Relaxed structures from a DFT study of an O vacancy holding one H in amorphous In-Ga-Zn oxide (In:Ga:Zn = 1:3:6)

They can include metastable forms and reference structures, such as a clean host or a free molecule. Learned potentials proposed many of the starting structures, and made any amorphous part.

A periodic cell (Ga21HIn7O83Zn42, charge +1), relaxed in r2SCAN:
154
Lattice="12.5908 0 0 0 12.5908 0 0 0 12.5908" pbc="T T T"
O 2.721 7.367 0.143
O 7.602 7.362 0.158
Zn 1.105 0.51 0.424
Zn 0.247 3.645 0.452
Ga 1.194 6.445 0.514
O 11.04 4.318 0.574
O 10.621 9.283 0.66
Zn 10.691 7.305 0.969
Ga 9.509 0.774 1.128
O 7.692 0.349 1.18
Ga 11.75 10.706 1.163
Zn 8.94 10.238 1.292
H 2.632 1.693 1.443
O 1.436 4.825 1.434
O 3.515 2.136 1.521
Ga 6.491 3.354 1.537
O 8.249 4.034 1.501
O 5.424 9.121 1.518
Zn 4.595 10.985 1.507
O 10.275 11.766 1.462
O 12.544 7.189 1.626
O 5.744 5.025 1.792
In 7.569 6.134 1.756
In 3.589 8.194 1.806
O 2.891 10.135 1.945
Zn 10.088 3.711 2.319
Zn 2.887 3.898 2.287
O 9.515 6.611 2.293
O 9.769 1.8 2.646
O 0.036 10.216 2.708
Zn 0.68 1.263 2.765
Zn 6.904 0.422 2.922
O 6.145 2.287 2.999
O 8.07 10.218 3.036
O 5.086 12.15 2.96
Zn 4.258 1.326 3.111
O 3.412 6.726 3.201
Zn 12.416 8.313 3.211
Zn 6.523 9.036 3.226
O 1.386 2.988 3.319
Zn 0.374 4.671 3.277
Ga 1.76 10.328 3.347
Zn 4.992 5.662 3.472
O 6.8 7.067 3.538
O 11.124 4.567 3.666
O 3.914 3.957 3.933
Ga 10.224 6.154 3.897
Ga 10.337 1.117 4.245
O 12.139 1.16 4.3
O 1.533 8.573 4.3
O 11.166 7.588 4.494
Ga 8.432 11.057 4.623
O 7.488 0.089 4.733
Ga 2.348 6.954 4.704
O 5.38 9.554 4.679
O 2.494 11.14 4.809
In 5.577 3.038 4.939
O 1.262 5.437 4.924
In 4.628 11.469 4.908
O 10.091 11.928 4.899
O 4.368 1.26 5.042
Zn 2.333 3.522 4.969
O 8.985 5.486 5.099
Ga 7.331 6.274 5.133
O 5.886 5.122 5.232
O 9.551 2.105 5.622
Zn 12.57 2.071 5.937
O 12.294 10.118 5.937
O 7.981 9.989 6.03
Zn 1.631 9.87 6.051
Ga 8.024 1.19 6.18
Zn 9.84 4.015 6.165
O 3.326 6.882 6.225
O 1.892 2.299 6.34
Zn 6.176 8.973 6.32
Ga 11.34 11.637 6.251
O 6.91 2.636 6.428
In 11.27 8.387 6.385
O 11.746 3.776 6.694
Zn 0.28 5.494 6.675
Zn 4.612 5.453 6.662
O 7.143 7.227 6.664
O 4.937 11.808 6.914
O 12.228 0.423 7.028
In 3.823 1.189 7.091
O 4.048 3.621 7.3
O 0.02 7.262 7.38
O 9.634 8.274 7.647
O 8.05 0.233 7.733
Ga 8.798 9.978 7.66
O 10.361 10.972 7.732
O 4.896 8.949 7.796
O 2.241 9.239 7.752
Zn 2.139 3.408 7.892
O 9.183 5.118 7.902
Ga 8.463 6.849 7.918
Ga 3.476 7.721 7.898
O 2.561 12.403 8.022
Zn 3.629 10.711 8.085
Zn 6.413 2.918 8.28
Ga 0.883 0.331 8.381
O 0.998 4.862 8.462
O 4.514 6.213 8.454
Zn 12.103 3.449 8.593
In 6.245 12.234 8.633
O 5.183 1.475 8.7
Zn 0.787 8.27 8.833
O 7.469 10.2 8.9
O 0.941 2.084 9.023
Zn 4.248 4.31 9.22
O 8.059 2.698 9.428
Ga 11.014 11.541 9.402
Zn 8.771 0.93 9.488
Ga 9.16 4.165 9.465
O 7.709 7.181 9.547
Zn 5.799 9.298 9.482
O 0.271 11.584 9.537
O 10.637 0.714 9.641
O 6.074 4.45 9.638
O 2.382 7.243 9.585
Zn 5.926 6.487 9.736
O 4.865 11.057 9.659
Ga 1.744 5.547 10.026
O 10.911 3.792 10.064
O 2.793 4.046 10.397
O 0.102 8.92 10.486
O 10.15 10.382 10.49
Zn 8.303 10.617 10.617
O 7.448 12.495 10.591
Zn 1.937 2.292 10.716
O 5.233 8.088 10.886
Zn 11.287 1.822 11.041
Zn 6.879 3.417 11.013
Ga 0.903 10.495 10.958
Zn 3.74 11.755 11.034
O 8.492 4.723 11.132
Zn 3.247 8.303 11.07
O 2.667 10.153 11.114
Zn 8.519 6.728 11.226
Zn 10.936 8.809 11.247
Zn 11.292 5.286 11.357
O 0.616 5.66 11.493
O 2.817 0.814 11.625
O 10.418 6.971 11.595
O 0.365 2.121 11.944
O 9.737 1.759 12.221
Ga 6.888 12.158 12.32
Zn 4.459 1.503 12.418
Zn 6.325 8.719 12.411
O 7.541 10.359 12.408
O 0.251 11.404 12.439
O 6.03 2.604 12.493
Zn 9.323 3.602 12.459
O 5.07 12.144 12.584

A periodic cell (Ga21HIn7O83Zn42, charge +1), relaxed in HSE06:
154
Lattice="12.5908 0 0 0 12.5908 0 0 0 12.5908" pbc="T T T"
O 5.078 12.135 0.002
O 7.572 7.318 0.149
O 2.721 7.366 0.152
Zn 1.107 0.499 0.406
Zn 0.244 3.636 0.462
Ga 1.198 6.436 0.519
O 11.043 4.312 0.571
O 10.63 9.285 0.66
Zn 10.697 7.308 0.966
Ga 9.506 0.772 1.139
O 7.696 0.327 1.185
Ga 11.755 10.704 1.16
Zn 8.949 10.248 1.297
O 1.438 4.821 1.434
O 10.287 11.77 1.448
H 2.639 1.678 1.454
O 3.515 2.118 1.533
Ga 6.494 3.359 1.54
O 8.249 4.033 1.511
O 5.428 9.113 1.522
Zn 4.608 10.979 1.524
O 12.551 7.192 1.62
O 5.756 5.026 1.798
In 7.573 6.127 1.76
In 3.601 8.191 1.795
O 2.905 10.118 1.954
Zn 10.088 3.702 2.326
Zn 2.881 3.878 2.287
O 9.51 6.615 2.286
O 9.774 1.79 2.655
O 0.045 10.217 2.701
Zn 0.677 1.254 2.786
Zn 6.897 0.428 2.926
O 6.144 2.291 2.998
O 8.089 10.204 3.047
O 5.083 12.143 2.985
Zn 4.258 1.317 3.127
O 3.432 6.758 3.21
Zn 12.411 8.315 3.207
Zn 6.536 9.025 3.232
O 1.384 2.991 3.326
Zn 0.378 4.672 3.297
Ga 1.763 10.313 3.34
Zn 4.997 5.669 3.469
O 6.816 7.054 3.538
O 11.123 4.587 3.652
O 3.918 3.967 3.928
Ga 10.214 6.161 3.888
Ga 10.332 1.112 4.258
O 12.128 1.168 4.314
O 1.525 8.568 4.299
O 11.147 7.598 4.487
Ga 8.441 11.055 4.626
O 7.518 0.093 4.723
Ga 2.356 6.959 4.701
O 5.396 9.555 4.681
O 2.494 11.124 4.799
In 5.579 3.048 4.926
O 1.272 5.448 4.927
In 4.613 11.442 4.909
O 10.099 11.922 4.904
Zn 2.344 3.512 4.967
O 4.366 1.29 5.052
O 8.987 5.484 5.092
Ga 7.332 6.262 5.134
O 5.883 5.122 5.235
O 9.544 2.101 5.629
Zn 12.573 2.063 5.952
Zn 1.608 9.863 6.043
O 7.991 10 6.037
O 12.273 10.107 5.962
Ga 8.013 1.196 6.174
Zn 9.841 4.014 6.166
O 3.323 6.888 6.223
O 1.893 2.303 6.346
Zn 6.191 8.973 6.323
Ga 11.33 11.631 6.265
O 6.902 2.641 6.409
In 11.26 8.373 6.374
O 11.745 3.778 6.697
Zn 0.283 5.495 6.677
Zn 4.595 5.45 6.661
O 7.163 7.226 6.655
O 4.928 11.812 6.895
O 12.227 0.411 7.035
In 3.82 1.187 7.079
O 4.028 3.635 7.315
O 12.589 7.261 7.376
O 9.634 8.277 7.632
O 8.023 0.249 7.73
O 2.248 9.239 7.738
Ga 8.801 9.977 7.665
O 10.347 10.989 7.744
O 4.898 8.956 7.789
Zn 2.129 3.401 7.906
O 9.181 5.12 7.908
Ga 8.47 6.85 7.917
Ga 3.485 7.729 7.888
O 2.554 12.413 8.002
Zn 3.624 10.722 8.078
Zn 6.411 2.917 8.269
Ga 0.883 0.334 8.381
O 4.521 6.232 8.45
O 0.991 4.864 8.466
Zn 12.099 3.459 8.598
In 6.234 12.241 8.618
O 5.18 1.472 8.666
Zn 0.796 8.267 8.817
O 7.472 10.202 8.899
O 0.936 2.082 9.024
Zn 4.247 4.337 9.217
O 8.053 2.704 9.421
Ga 11.014 11.547 9.409
Zn 8.756 0.934 9.48
Ga 9.153 4.165 9.466
O 7.72 7.17 9.543
Zn 5.788 9.32 9.474
O 0.267 11.598 9.544
O 6.069 4.454 9.634
O 2.383 7.239 9.578
O 4.862 11.078 9.644
O 10.619 0.709 9.659
Zn 5.931 6.497 9.734
Ga 1.738 5.55 10.024
O 10.902 3.8 10.062
O 2.785 4.053 10.383
O 0.099 8.931 10.463
O 10.15 10.38 10.482
Zn 8.307 10.627 10.611
O 7.439 12.491 10.593
Zn 1.934 2.294 10.717
O 5.236 8.107 10.88
Ga 0.904 10.492 10.948
Zn 6.869 3.428 11.008
Zn 3.746 11.748 11.044
Zn 11.273 1.823 11.053
O 8.492 4.712 11.132
Zn 3.245 8.296 11.07
O 2.665 10.152 11.101
Zn 8.523 6.716 11.228
Zn 10.944 8.812 11.243
Zn 11.297 5.29 11.36
O 0.62 5.669 11.493
O 2.834 0.822 11.615
O 10.417 6.974 11.594
O 0.365 2.119 11.942
O 9.735 1.763 12.243
Ga 6.894 12.145 12.321
Zn 4.466 1.496 12.432
Zn 6.333 8.708 12.416
O 7.548 10.353 12.405
O 0.259 11.384 12.437
O 6.031 2.615 12.499
Zn 9.325 3.608 12.468

A periodic cell (Ga21HIn7O83Zn42, charge +1), relaxed in r2SCAN:
154
Lattice="12.5908 0 0 0 12.5908 0 0 0 12.5908" pbc="T T T"
O 7.578 7.362 0.149
Zn 1.586 0.56 0.261
O 2.647 7.642 0.306
Ga 1.279 6.471 0.49
O 10.699 9.272 0.643
O 11.118 4.294 0.667
Zn 0.194 3.367 0.962
Zn 10.759 7.313 1.027
Ga 9.532 0.791 1.139
Ga 11.775 10.738 1.105
O 7.721 0.378 1.173
Zn 8.968 10.203 1.299
O 3.202 1.711 1.361
O 1.54 4.868 1.371
Zn 4.639 11.019 1.426
O 10.282 11.763 1.403
Ga 6.523 3.327 1.522
O 8.279 4.021 1.544
O 5.286 9.128 1.55
O 5.776 4.994 1.733
In 7.566 6.139 1.758
O 0.01 7.024 1.808
Zn 2.73 3.485 1.968
O 2.87 10.462 2.017
In 3.325 8.463 2.109
O 9.506 6.656 2.293
Zn 10.08 3.736 2.43
O 0.079 10.269 2.642
O 9.8 1.796 2.676
O 0.925 2.885 2.835
Zn 6.905 0.459 2.895
O 5.148 12.147 2.907
Zn 4.095 1.213 2.97
O 6.067 2.265 2.957
Zn 0.256 5.256 2.966
O 8.062 10.188 3.03
Ga 1.58 11.357 2.951
Zn 0.753 1.026 3.138
O 3.428 6.779 3.249
Zn 6.476 9.01 3.18
Zn 4.77 5.471 3.268
Zn 12.526 8.452 3.291
O 6.82 7.085 3.513
O 3.677 3.767 3.695
O 11.144 4.685 3.676
Ga 10.164 6.228 3.931
Ga 10.251 1.123 4.306
O 1.616 8.486 4.311
O 12.037 1.048 4.533
O 11.151 7.663 4.484
Zn 1.927 3.574 4.573
Ga 8.386 11.008 4.631
Ga 2.345 6.872 4.738
O 5.38 9.569 4.676
O 7.354 0.013 4.752
In 5.371 2.976 4.844
O 1.139 5.436 4.8
O 2.484 11.251 4.818
In 4.904 11.559 4.897
O 4.246 1.158 4.982
O 9.99 11.939 4.958
O 5.712 5.055 5.096
O 8.904 5.473 5.078
Ga 7.206 6.195 5.069
H 2.22 12.034 5.329
O 9.407 2.149 5.617
Zn 1.614 9.682 5.854
O 12.291 10.157 5.87
Zn 12.382 2.135 6.088
O 1.698 2.465 6.074
O 7.951 9.967 6.066
Ga 7.916 1.168 6.175
Zn 9.756 4.056 6.209
Ga 11.345 11.675 6.238
O 3.22 6.715 6.308
Zn 6.186 8.903 6.29
O 6.665 2.504 6.397
In 11.257 8.436 6.389
Zn 0.239 5.534 6.646
O 7.06 7.109 6.642
Zn 4.607 5.372 6.674
O 11.642 3.85 6.781
O 5.051 11.831 6.924
O 12.168 0.435 7.145
In 4.01 1.208 7.141
O 4.026 3.491 7.32
O 0.029 7.312 7.371
O 9.591 8.235 7.612
O 2.283 9.254 7.626
O 8.098 0.245 7.74
Zn 2.093 3.425 7.667
Ga 8.814 9.961 7.68
O 10.406 10.924 7.739
O 4.922 8.885 7.77
O 2.558 12.432 7.757
O 9.149 5.096 7.93
Ga 8.41 6.815 7.896
Ga 3.49 7.681 7.897
Zn 3.663 10.698 7.97
Zn 6.479 2.891 8.304
Ga 0.946 0.362 8.379
O 1.056 4.895 8.412
O 4.516 6.134 8.455
Zn 12.151 3.529 8.658
In 6.339 12.188 8.691
O 5.277 1.431 8.81
Zn 0.85 8.363 8.797
O 1.018 2.135 8.98
O 7.513 10.168 8.95
Zn 4.233 4.226 9.236
O 8.134 2.699 9.422
Ga 11.085 11.527 9.401
Zn 8.856 0.937 9.498
Ga 9.231 4.171 9.518
Zn 5.822 9.238 9.463
O 6.07 4.39 9.639
O 7.699 7.142 9.551
O 2.441 7.327 9.569
O 4.878 10.998 9.565
O 0.354 11.633 9.561
O 10.705 0.685 9.751
Zn 5.915 6.434 9.752
Ga 1.781 5.625 9.977
O 10.977 3.809 10.141
O 2.806 4.151 10.468
O 0.158 9.004 10.465
O 10.225 10.351 10.493
O 7.548 12.461 10.602
Zn 1.936 2.429 10.718
Zn 8.375 10.56 10.67
O 5.232 8.064 10.887
Zn 3.837 11.768 10.937
Zn 6.919 3.401 11.019
Ga 0.969 10.558 10.999
O 2.726 10.208 11.141
Zn 11.409 1.768 11.157
O 8.513 4.712 11.169
Zn 8.549 6.733 11.242
Zn 3.271 8.343 11.16
Zn 11.007 8.745 11.223
O 2.919 0.852 11.365
O 0.657 5.904 11.417
Zn 11.428 5.251 11.495
O 10.454 6.936 11.655
O 0.485 2.091 12.113
O 9.819 1.8 12.267
Ga 6.941 12.149 12.317
Zn 4.456 1.511 12.439
O 7.546 10.333 12.438
O 6.059 2.579 12.485
Zn 9.392 3.644 12.513
Zn 6.239 8.677 12.482
O 0.415 11.513 12.522
O 5.117 12.153 12.506

A periodic cell (Ga21HIn7O83Zn42, charge +1), relaxed in HSE06:
154
Lattice="12.5908 0 0 0 12.5908 0 0 0 12.5908" pbc="T T T"
O 7.553 7.32 0.142
Zn 1.585 0.556 0.237
O 2.655 7.621 0.292
Ga 1.276 6.466 0.485
O 10.711 9.278 0.647
O 11.121 4.287 0.662
Zn 0.204 3.37 0.952
Zn 10.754 7.318 1.027
Ga 9.526 0.788 1.15
Ga 11.783 10.74 1.104
O 7.724 0.35 1.177
Zn 8.98 10.22 1.306
O 3.215 1.72 1.37
O 1.543 4.87 1.363
Zn 4.649 11.015 1.45
O 10.298 11.771 1.394
Ga 6.519 3.34 1.526
O 5.308 9.124 1.548
O 8.273 4.029 1.551
O 5.775 5 1.747
In 7.561 6.136 1.764
O 0.013 7.027 1.798
Zn 2.738 3.494 1.973
O 2.886 10.425 2.03
In 3.365 8.441 2.06
O 9.493 6.661 2.287
Zn 10.079 3.726 2.432
O 0.085 10.272 2.638
O 9.781 1.788 2.686
O 0.936 2.893 2.826
Zn 6.899 0.469 2.897
Ga 1.597 11.337 2.944
O 5.143 12.152 2.925
Zn 4.094 1.218 2.983
O 6.074 2.276 2.959
Zn 0.256 5.262 2.963
O 8.084 10.181 3.043
Zn 0.752 1.034 3.15
Zn 6.495 9.004 3.19
Zn 4.771 5.487 3.286
O 3.438 6.814 3.261
Zn 12.521 8.453 3.289
O 6.825 7.072 3.519
O 3.688 3.774 3.7
O 11.138 4.702 3.659
Ga 10.15 6.231 3.919
Ga 10.241 1.121 4.315
O 1.568 8.474 4.355
O 12.021 1.077 4.519
O 11.122 7.671 4.473
Zn 1.931 3.583 4.568
Ga 8.394 11.009 4.638
O 7.375 0.017 4.746
Ga 2.341 6.885 4.74
O 5.408 9.588 4.68
In 5.38 2.98 4.835
O 1.147 5.442 4.793
O 2.486 11.245 4.82
In 4.899 11.556 4.9
O 4.257 1.17 4.994
O 9.997 11.938 4.967
O 5.714 5.05 5.108
O 8.903 5.47 5.07
Ga 7.207 6.186 5.075
H 2.224 12.034 5.316
O 9.398 2.145 5.622
Zn 1.588 9.692 5.866
O 12.262 10.146 5.914
Zn 12.381 2.132 6.085
O 1.688 2.477 6.064
O 7.965 9.977 6.074
Ga 7.906 1.172 6.17
Zn 9.752 4.056 6.212
O 3.218 6.714 6.305
Zn 6.198 8.908 6.294
Ga 11.323 11.665 6.266
O 6.661 2.511 6.384
In 11.251 8.409 6.374
Zn 0.241 5.525 6.644
O 7.083 7.114 6.635
Zn 4.58 5.354 6.675
O 11.636 3.849 6.783
O 5.048 11.832 6.913
O 12.174 0.426 7.135
In 4.021 1.204 7.137
O 4.011 3.479 7.339
O 0.005 7.3 7.372
O 9.597 8.238 7.603
O 2.288 9.252 7.627
O 8.074 0.259 7.737
Zn 2.08 3.403 7.673
Ga 8.818 9.957 7.686
O 4.92 8.883 7.763
O 10.382 10.952 7.765
O 2.561 12.451 7.752
O 9.147 5.098 7.935
Ga 8.419 6.818 7.896
Ga 3.494 7.68 7.888
Zn 3.659 10.706 7.966
Zn 6.48 2.885 8.3
Ga 0.944 0.362 8.371
O 1.054 4.89 8.411
O 4.519 6.139 8.45
Zn 12.146 3.537 8.658
In 6.335 12.188 8.684
O 5.284 1.421 8.79
Zn 0.852 8.352 8.784
O 7.515 10.167 8.949
O 1.009 2.129 8.978
Zn 4.232 4.238 9.238
O 8.132 2.703 9.419
Ga 11.085 11.534 9.417
Zn 8.845 0.938 9.489
Ga 9.225 4.171 9.519
O 7.709 7.13 9.547
Zn 5.811 9.254 9.451
O 6.065 4.388 9.636
O 2.439 7.315 9.557
O 4.876 11.014 9.553
O 0.351 11.644 9.562
Zn 5.92 6.437 9.745
O 10.692 0.685 9.762
Ga 1.776 5.619 9.972
O 10.969 3.818 10.136
O 0.159 9.012 10.448
O 2.797 4.15 10.46
O 10.229 10.354 10.5
O 7.54 12.455 10.601
Zn 1.936 2.421 10.712
Zn 8.381 10.569 10.663
O 5.235 8.077 10.877
Zn 6.913 3.409 11.018
Ga 0.971 10.556 10.987
Zn 3.845 11.758 10.951
Zn 3.269 8.335 11.142
O 2.724 10.204 11.132
Zn 11.392 1.773 11.167
O 8.515 4.701 11.169
Zn 8.552 6.719 11.243
Zn 11.019 8.751 11.226
O 2.932 0.853 11.368
O 0.658 5.904 11.413
Zn 11.427 5.257 11.491
O 10.454 6.942 11.655
O 0.485 2.085 12.109
O 9.815 1.803 12.289
Ga 6.946 12.134 12.316
O 7.559 10.327 12.435
Zn 4.465 1.501 12.458
O 6.059 2.592 12.495
Zn 9.391 3.648 12.524
Zn 6.255 8.668 12.475
O 0.424 11.497 12.517
O 5.126 12.141 12.515

A periodic cell (Ga21HIn7O83Zn42, charge +1), relaxed in r2SCAN:
154
Lattice="12.5908 0 0 0 12.5908 0 0 0 12.5908" pbc="T T T"
Zn 1.613 0.592 0.138
O 7.626 7.355 0.116
O 2.734 7.468 0.149
Ga 1.294 6.397 0.436
O 11.121 4.281 0.655
O 10.768 9.31 0.653
Zn 0.174 3.302 0.993
Zn 10.743 7.334 1.001
Ga 11.841 10.791 1.13
Ga 9.494 0.798 1.174
O 3.098 1.667 1.21
O 7.69 0.326 1.252
Zn 9.027 10.227 1.319
O 1.53 4.828 1.381
O 10.323 11.795 1.404
Ga 6.528 3.367 1.529
O 8.288 4.072 1.515
O 5.436 9.138 1.485
Zn 4.677 10.987 1.472
O 5.755 5.031 1.713
In 7.567 6.156 1.739
O 0.028 7.039 1.741
In 3.559 8.283 1.835
Zn 2.699 3.367 1.996
O 2.917 10.236 1.976
O 9.501 6.714 2.295
Zn 10.076 3.767 2.416
O 9.855 1.83 2.668
O 0.062 10.275 2.701
Zn 3.071 0.452 2.756
Zn 6.642 0.501 2.879
O 0.833 2.854 2.861
Zn 0.209 5.315 2.895
O 6.246 2.379 3.028
O 8.102 10.156 3.026
O 4.847 12.234 2.988
O 3.441 6.843 3.25
Zn 12.409 8.406 3.245
Zn 6.545 8.979 3.186
Zn 4.745 5.471 3.27
Zn 0.82 0.971 3.413
Ga 1.77 10.529 3.371
O 6.792 7.046 3.511
O 3.595 3.84 3.68
O 11.134 4.728 3.662
Ga 10.122 6.246 3.939
Ga 10.172 1.137 4.31
O 1.528 8.653 4.293
Zn 1.78 3.773 4.477
O 11.107 7.682 4.5
O 11.955 0.899 4.644
Ga 8.313 11.03 4.617
O 7.258 0.006 4.7
In 5.235 2.926 4.736
Ga 2.331 7.04 4.701
O 5.446 9.568 4.652
O 1.084 5.621 4.755
O 2.578 11.104 4.923
In 4.681 11.455 4.955
O 9.903 11.969 4.969
O 5.671 5.004 5.109
O 8.871 5.447 5.056
Ga 7.162 6.145 5.069
O 3.916 1.287 5.23
H 2.976 1.623 5.308
O 9.298 2.174 5.598
O 12.309 10.232 5.824
O 1.658 2.544 5.909
Ga 7.815 1.14 6.127
Zn 12.369 2.123 6.119
Zn 1.619 9.845 6.059
O 7.952 9.985 6.071
Ga 11.386 11.781 6.144
Zn 9.751 4.058 6.193
O 3.206 6.778 6.268
Zn 6.228 8.904 6.273
O 6.42 2.337 6.398
In 11.283 8.521 6.377
Zn 4.536 5.344 6.649
Zn 0.242 5.594 6.635
O 7.076 7.105 6.619
O 11.641 3.859 6.754
O 5.121 11.863 6.936
O 12.241 0.44 7.195
In 4.213 1.212 7.386
O 3.991 3.463 7.419
O 0.048 7.38 7.36
Zn 2.069 3.372 7.599
O 9.618 8.264 7.585
O 8.127 0.261 7.707
O 2.317 9.287 7.74
Ga 8.865 10.003 7.653
O 10.459 10.959 7.678
O 4.951 8.907 7.75
O 9.166 5.117 7.905
Ga 8.441 6.843 7.858
Ga 3.518 7.697 7.88
Zn 3.729 10.721 8.033
O 2.704 12.494 8.002
Zn 6.535 2.916 8.287
Ga 1.019 0.365 8.425
O 1.069 4.899 8.355
O 4.538 6.143 8.409
Zn 12.157 3.551 8.641
In 6.447 12.151 8.743
Zn 0.858 8.353 8.836
O 1.037 2.17 8.942
O 5.461 1.43 9.016
O 7.594 10.18 8.962
Zn 4.247 4.26 9.264
Ga 11.137 11.541 9.343
O 8.176 2.72 9.381
Zn 5.916 9.209 9.424
Zn 8.896 0.963 9.457
Ga 9.252 4.199 9.497
O 7.724 7.165 9.515
O 2.459 7.3 9.533
O 6.099 4.399 9.619
O 4.975 10.973 9.602
O 0.397 11.623 9.575
O 10.73 0.684 9.744
Zn 5.95 6.428 9.709
Ga 1.779 5.612 9.939
O 10.985 3.817 10.122
O 10.306 10.337 10.433
O 2.816 4.177 10.479
O 0.234 8.982 10.529
O 7.636 12.469 10.635
Zn 1.954 2.457 10.69
Zn 8.48 10.594 10.683
O 5.282 8.055 10.849
Zn 3.883 11.771 10.92
Zn 6.927 3.382 11.001
Ga 1.02 10.56 11.016
O 8.524 4.716 11.146
Zn 3.313 8.336 11.06
Zn 11.381 1.768 11.17
Zn 8.579 6.733 11.2
Zn 11.061 8.761 11.237
O 2.782 10.201 11.159
O 2.971 0.863 11.254
O 0.642 5.88 11.37
Zn 11.421 5.24 11.496
O 10.475 6.952 11.642
O 0.475 2.113 12.06
O 9.779 1.786 12.277
Ga 6.973 12.146 12.332
Zn 4.481 1.508 12.422
Zn 6.356 8.714 12.383
O 7.625 10.342 12.426
O 6.087 2.579 12.496
Zn 9.386 3.641 12.499
O 0.478 11.537 12.534
O 5.143 12.133 12.545

A periodic cell (Ga21HIn7O83Zn42, charge +1), relaxed in HSE06:
154
Lattice="12.5908 0 0 0 12.5908 0 0 0 12.5908" pbc="T T T"
O 7.596 7.311 0.109
O 2.732 7.474 0.149
Zn 1.62 0.598 0.151
Ga 1.291 6.408 0.427
O 11.125 4.281 0.644
O 10.783 9.31 0.665
Zn 0.197 3.325 0.957
Zn 10.741 7.329 0.998
Ga 11.85 10.791 1.134
Ga 9.487 0.789 1.187
O 3.116 1.684 1.221
O 7.691 0.3 1.253
O 1.548 4.841 1.347
Zn 9.04 10.236 1.327
O 10.337 11.798 1.401
Ga 6.529 3.371 1.532
O 8.287 4.072 1.522
O 5.449 9.128 1.493
Zn 4.685 10.978 1.498
O 5.761 5.031 1.721
In 7.567 6.146 1.742
O 0.027 7.033 1.734
In 3.587 8.264 1.815
Zn 2.717 3.394 1.992
O 2.934 10.201 1.988
O 9.488 6.721 2.289
Zn 10.081 3.743 2.416
O 9.821 1.816 2.683
O 0.071 10.27 2.701
Zn 3.09 0.477 2.775
O 0.846 2.915 2.847
Zn 6.651 0.505 2.893
Zn 0.215 5.291 2.883
O 6.239 2.38 3.026
O 8.13 10.144 3.045
O 4.857 12.224 3.014
Zn 12.401 8.397 3.236
Zn 6.569 8.969 3.196
Zn 4.765 5.488 3.284
O 3.46 6.865 3.253
Zn 0.804 1.017 3.382
Ga 1.778 10.477 3.367
O 6.804 7.028 3.514
O 11.125 4.737 3.643
O 3.617 3.856 3.68
Ga 10.114 6.242 3.922
Ga 10.17 1.137 4.325
O 1.513 8.641 4.298
Zn 1.807 3.783 4.476
O 11.089 7.678 4.488
O 11.951 0.975 4.606
Ga 8.342 11.031 4.625
O 7.321 0.018 4.689
In 5.243 2.932 4.73
O 1.093 5.625 4.744
Ga 2.336 7.038 4.692
O 5.462 9.561 4.654
O 2.567 11.082 4.909
In 4.654 11.412 4.95
O 9.937 11.962 4.982
O 5.681 5.001 5.122
O 8.878 5.448 5.054
Ga 7.171 6.136 5.074
O 3.897 1.331 5.233
H 2.967 1.684 5.327
O 9.299 2.171 5.612
O 1.664 2.568 5.914
O 12.272 10.201 5.883
Ga 7.812 1.15 6.126
Zn 12.38 2.127 6.103
Zn 1.589 9.842 6.057
O 7.969 9.993 6.077
Zn 9.753 4.056 6.197
Ga 11.355 11.747 6.204
O 3.204 6.779 6.26
Zn 6.241 8.903 6.277
O 6.422 2.346 6.381
In 11.27 8.471 6.367
Zn 0.248 5.58 6.63
O 7.098 7.107 6.612
Zn 4.522 5.336 6.652
O 11.643 3.861 6.756
O 5.104 11.864 6.905
O 12.249 0.431 7.168
In 4.206 1.202 7.363
O 3.989 3.46 7.433
O 0.03 7.361 7.362
Zn 2.069 3.364 7.616
O 9.618 8.263 7.582
O 8.1 0.271 7.706
O 4.947 8.906 7.741
O 2.317 9.282 7.728
Ga 8.862 9.995 7.663
O 10.428 10.984 7.726
O 9.165 5.116 7.911
Ga 8.444 6.839 7.863
Ga 3.519 7.698 7.868
Zn 3.715 10.729 8.025
O 2.693 12.506 7.986
Zn 6.52 2.908 8.285
Ga 1.009 0.365 8.414
O 1.07 4.896 8.359
O 4.539 6.152 8.406
Zn 12.155 3.558 8.641
In 6.436 12.152 8.729
Zn 0.861 8.347 8.824
O 1.028 2.162 8.94
O 5.449 1.415 8.982
O 7.585 10.18 8.96
Zn 4.242 4.272 9.264
O 8.166 2.722 9.376
Zn 5.891 9.228 9.415
Ga 11.128 11.547 9.382
Zn 8.878 0.961 9.452
Ga 9.244 4.193 9.496
O 7.73 7.151 9.514
O 2.458 7.294 9.523
O 6.09 4.399 9.621
O 4.964 10.992 9.582
O 0.387 11.641 9.582
Zn 5.949 6.433 9.709
O 10.714 0.688 9.752
Ga 1.774 5.611 9.937
O 10.977 3.827 10.114
O 2.804 4.175 10.471
O 0.226 9.001 10.507
O 10.297 10.346 10.461
O 7.614 12.462 10.633
Zn 1.956 2.443 10.685
Zn 8.468 10.598 10.675
O 5.282 8.071 10.844
Zn 3.889 11.763 10.935
Zn 6.92 3.394 11.001
Ga 1.019 10.565 11.01
O 8.527 4.702 11.145
Zn 3.308 8.332 11.051
O 2.775 10.2 11.139
Zn 11.368 1.765 11.184
Zn 8.578 6.717 11.203
Zn 11.07 8.768 11.247
O 2.98 0.862 11.268
O 0.64 5.897 11.362
Zn 11.42 5.25 11.484
O 10.47 6.959 11.64
O 0.477 2.103 12.055
O 9.78 1.785 12.302
Ga 6.973 12.13 12.335
Zn 4.489 1.5 12.44
Zn 6.365 8.703 12.39
O 7.632 10.334 12.428
O 6.09 2.588 12.504
Zn 9.388 3.642 12.508
O 0.487 11.524 12.537
O 5.148 12.117 12.557
